Relaxed surfaces of GaAlSb2 (I-42d)

Miller indices refer to the conventional cell with roughly a = 6.1 Å, c = 12.3 Å. A slab's termination, or an adsorbate's site, needn't be the most stable one. Unless it was free, the lattice is the bulk crystal's, which may come from another functional.

A (110) slab (6 Al, 6 Ga and 12 Sb atoms), relaxed in r2SCAN+rVV10:
24
Lattice="7.499 0 0 -2.47 7.0806 0 0 0 25.1568" pbc="T T F"
Sb 3.68 2.724 6.884
Sb -1.298 6.235 6.855
Al 3.453 0.208 7.681
Ga 5.976 3.744 7.663
Ga 2.617 3.464 9.22
Al -2.351 7.001 9.2
Sb 0.114 2.587 9.352
Sb 2.629 6.119 9.375
Sb 3.827 2.596 11.436
Sb -1.142 6.151 11.445
Al -1.156 3.481 11.536
Ga 1.364 7.025 11.545
Al 2.593 3.481 13.621
Ga -2.386 7.025 13.612
Sb 0.077 2.596 13.72
Sb 2.607 6.151 13.712
Sb 3.863 2.587 15.805
Sb -1.12 6.119 15.782
Ga -1.133 3.464 15.936
Al 1.399 7.001 15.957
Al 7.203 0.208 17.476
Ga 2.226 3.744 17.494
Sb -0.07 2.724 18.273
Sb 2.451 6.235 18.301

A (102) slab (10 Al, 10 Ga and 20 Sb atoms), relaxed in r2SCAN+rVV10:
40
Lattice="6.1411 0 0 0 17.3311 0 0 0 22.9662" pbc="T T F"
Sb 1.458 4.336 6.883
Sb 1.479 8.653 6.893
Sb 1.437 12.973 6.903
Sb 1.417 17.322 6.893
Al 2.718 2.151 7.662
Ga 2.733 6.487 7.677
Ga 2.736 10.825 7.667
Al 2.724 15.159 7.65
Al 0.168 4.314 9.234
Al 0.16 8.654 9.232
Ga 0.158 12.993 9.249
Sb 4.755 2.143 9.327
Sb 4.753 6.483 9.338
Sb 4.758 10.832 9.326
Sb 4.761 15.157 9.315
Ga 0.165 17.32 9.256
Sb 1.636 0 11.486
Ga 3.188 2.16 11.478
Sb 1.641 4.323 11.483
Ga 3.188 6.487 11.488
Sb 1.636 8.646 11.48
Al 3.191 10.822 11.489
Sb 1.624 12.989 11.483
Al 3.191 15.156 11.477
Sb 4.753 2.163 13.628
Sb 4.755 6.503 13.639
Sb 4.758 15.145 13.64
Al 0.168 4.333 13.732
Ga 0.165 8.657 13.71
Sb 4.761 10.821 13.651
Ga 0.158 12.984 13.717
Al 0.16 17.324 13.734
Ga 2.733 2.159 15.289
Al 2.718 6.495 15.304
Al 2.724 10.819 15.316
Ga 2.736 15.152 15.3
Sb 1.458 4.31 16.083
Sb 1.417 8.655 16.073
Sb 1.437 13.004 16.063
Sb 1.479 17.324 16.074

A (211) slab (8 Al, 8 Ga and 16 Sb atoms), relaxed in r2SCAN+rVV10 with the first 12 atoms held:
32
Lattice="7.499 0 0 -0.0446 11.4743 0 0 0 24.6764" pbc="T T F"
Ga 6.219 5.732 10.49
Sb 3.722 6.548 10.812
Ga 4.984 1.634 11.159
Sb 2.487 2.441 11.501
Al 3.705 9.009 11.829
Sb 1.196 9.832 12.177
Al 2.47 4.911 12.499
Sb 7.46 5.742 12.828
Ga 1.235 0.812 13.169
Sb 6.237 1.627 13.491
Ga 7.454 8.188 13.839
Sb 4.957 8.995 14.18
Sb 2.212 4.109 7.196
Sb 0.962 11.411 7.87
Al 4.214 2.682 8.036
Ga 3.504 0.275 8.366
Sb 7.231 7.342 8.62
Ga 2.015 6.123 8.834
Al 1.236 2.353 9.032
Sb 6.273 3.28 9.541
Al 0.042 9.753 9.745
Sb 5.004 10.621 10.175
Al 6.293 4.037 14.609
Sb 3.694 4.924 14.929
Al 5.168 11.47 15.261
Ga 3.208 7.487 15.44
Sb 2.671 0.754 15.451
Ga 2.016 3.203 16.031
Sb 0.857 8.056 16.404
Al 0.819 10.711 16.558
Sb 7.191 3.462 17.126
Sb 6.416 0.675 17.58

A (101) slab (12 Al, 12 Ga and 24 Sb atoms), relaxed in r2SCAN+rVV10:
48
Lattice="6.1411 0 0 0 13.6832 0 0 0 30.7436" pbc="T T F"
Sb 5.235 12.246 7.339
Sb 4.668 7.513 8.142
Sb 1.216 0.425 8.384
Ga 5.883 9.888 8.394
Ga 1.722 3.302 8.541
Al 3.225 12.441 9.185
Al 6.018 5.444 9.307
Sb 4.409 3.31 9.723
Sb 1.827 10.254 9.926
Al 3.299 8.068 10.408
Al 6.092 1.328 10.587
Sb 1.636 6.097 11.214
Sb 4.618 12.978 11.387
Ga 3.157 4.052 11.949
Ga 0.119 10.93 11.923
Sb 1.575 2.033 12.621
Sb 4.711 8.847 12.552
Ga 0.092 6.815 13.26
Ga 3.083 13.665 13.401
Sb 4.692 4.774 13.975
Sb 1.564 11.605 14.036
Al 3.135 9.537 14.615
Al 0.067 2.711 14.703
Sb 1.59 7.477 15.325
Sb 4.66 0.67 15.419
Al 3.137 5.435 16.041
Al 0.064 12.293 16.128
Sb 4.635 10.225 16.707
Sb 1.621 3.372 16.769
Ga 0.012 8.164 17.342
Ga 3.163 1.332 17.483
Sb 4.646 6.113 18.122
Sb 1.641 12.983 18.191
Ga 0.087 4.095 18.795
Ga 3.189 10.899 18.821
Sb 1.548 8.852 19.356
Sb 4.706 2.05 19.53
Al 3.022 6.818 20.157
Al 0.229 0.079 20.335
Sb 4.897 11.576 20.817
Sb 1.338 4.836 21.02
Al 2.948 2.703 21.437
Al 0.154 9.389 21.558
Ga 4.793 4.845 22.202
Ga 2.812 11.941 22.35
Sb 4.286 7.722 22.36
Sb 1.598 0.634 22.601
Sb 2.165 9.584 23.405
